Relaxed crystal structures

Ca2SnS4 (Fd-3m), relaxed in r2SCAN+rVV10:
{"group": "Fd-3m", "origin": 2, "cell": {"a": 11.176}, "sites": [["Sn", "8a", 0.125, 0.125, 0.125], ["Ca", "16d", 0.5, 0.5, 0.5], ["S", "32e", 0.2497, 0.2497, 0.2497]]}

Ca2SnS4 (C2/m), relaxed in r2SCAN+rVV10:
{"group": "C2/m", "cell": {"a": 13.908, "b": 4.416, "c": 5.798, "beta": 109.61}, "sites": [["Ca", "4i", 0.2992, 0, 0.2959], ["Sn", "2a", 0, 0, 0], ["S", "4i", 0.0765, 0, 0.6089], ["S", "4i", 0.3362, 0, 0.8273]]}

Ca2SnS4 (Pbam), relaxed in r2SCAN+rVV10:
{"group": "Pbam", "cell": {"a": 7.057, "b": 11.381, "c": 3.933}, "sites": [["Ca", "4g", 0.0928, 0.3159, 0], ["Sn", "2b", 0, 0, 0.5], ["S", "4g", 0.2358, 0.0515, 0], ["S", "4h", 0.1258, 0.7964, 0.5]]}

Ca2SnS4 (I-42d), relaxed in r2SCAN+rVV10:
{"group": "I-42d", "cell": {"a": 9.497, "c": 8.265}, "sites": [["Sn", "4b", 0, 0, 0.5], ["Ca", "8d", 0.2363, 0.25, 0.125], ["S", "16e", 0.2733, 0.5424, 0.1219]]}

Ca2SnS4 (I-4), relaxed in r2SCAN+rVV10:
{"group": "I-4", "cell": {"a": 5.865, "c": 12.262}, "sites": [["Sn", "2a", 0, 0, 0], ["Ca", "2b", 0, 0, 0.5], ["Ca", "2c", 0, 0.5, 0.25], ["S", "8g", 0.2423, 0.2104, 0.1217]]}

Ca2SnS4 (P21/m), relaxed in r2SCAN+rVV10:
{"group": "P2_1/m", "cell": {"a": 9.147, "b": 4.187, "c": 11.639, "beta": 119.6}, "sites": [["Sn", "2e", 0.1456, 0.25, 0.7533], ["Ca", "2e", 0.3403, 0.25, 0.5212], ["Ca", "2e", 0.759, 0.25, 0.8805], ["S", "2e", 0.4197, 0.25, 0.7868], ["S", "2e", 0.1081, 0.25, -0.058], ["S", "2e", 0.9728, 0.25, 0.38], ["S", "2e", 0.6869, 0.25, 0.6308]]}

Ca2SnS4 (I-42m), relaxed in r2SCAN+rVV10:
{"group": "I-42m", "cell": {"a": 6.885, "c": 7.418}, "sites": [["Sn", "2a", 0, 0, 0], ["Ca", "4c", 0, 0.5, 0], ["S", "8i", 0.2062, 0.2062, 0.1777]]}

Ca2SnS4 (Cmcm), relaxed in r2SCAN+rVV10:
{"group": "Cmcm", "cell": {"a": 7.442, "b": 11.913, "c": 8.512}, "sites": [["Ca", "4a", 0, 0, 0], ["Ca", "4c", 0, 0.655, 0.25], ["Sn", "4c", 0, 0.3477, 0.25], ["S", "8f", 0, 0.2313, 0.0262], ["S", "8g", 0.2462, 0.4812, 0.25]]}

Ca2SnS4 (Pmn21), relaxed in r2SCAN+rVV10:
{"group": "Pmn2_1", "cell": {"a": 10.932, "b": 5.772, "c": 5.758}, "sites": [["Ca", "4b", 0.25, 0.2574, 0.89], ["Sn", "2a", 0, 0.8462, -0.0161], ["S", "4b", 0.2141, 0.7519, 0.887], ["S", "2a", 0, 0.2493, 0.8991], ["S", "2a", 0, 0.7468, 0.3853]]}

Ca2SnS4 (Fddd), relaxed in r2SCAN+rVV10:
{"group": "Fddd", "origin": 2, "cell": {"a": 7.813, "b": 14.973, "c": 12.641}, "sites": [["Sn", "8a", 0.125, 0.125, 0.125], ["Ca", "16g", 0.125, 0.125, 0.4284], ["S", "32h", -0.044, 0.0453, 0.2511]]}

Ca2SnS4 (P-4), relaxed in r2SCAN+rVV10:
{"group": "P-4", "cell": {"a": 6.722, "c": 4.16}, "sites": [["Sn", "1a", 0, 0, 0], ["Ca", "2g", 0, 0.5, 0.7295], ["S", "4h", 0.2724, 0.1847, 0.7652]]}
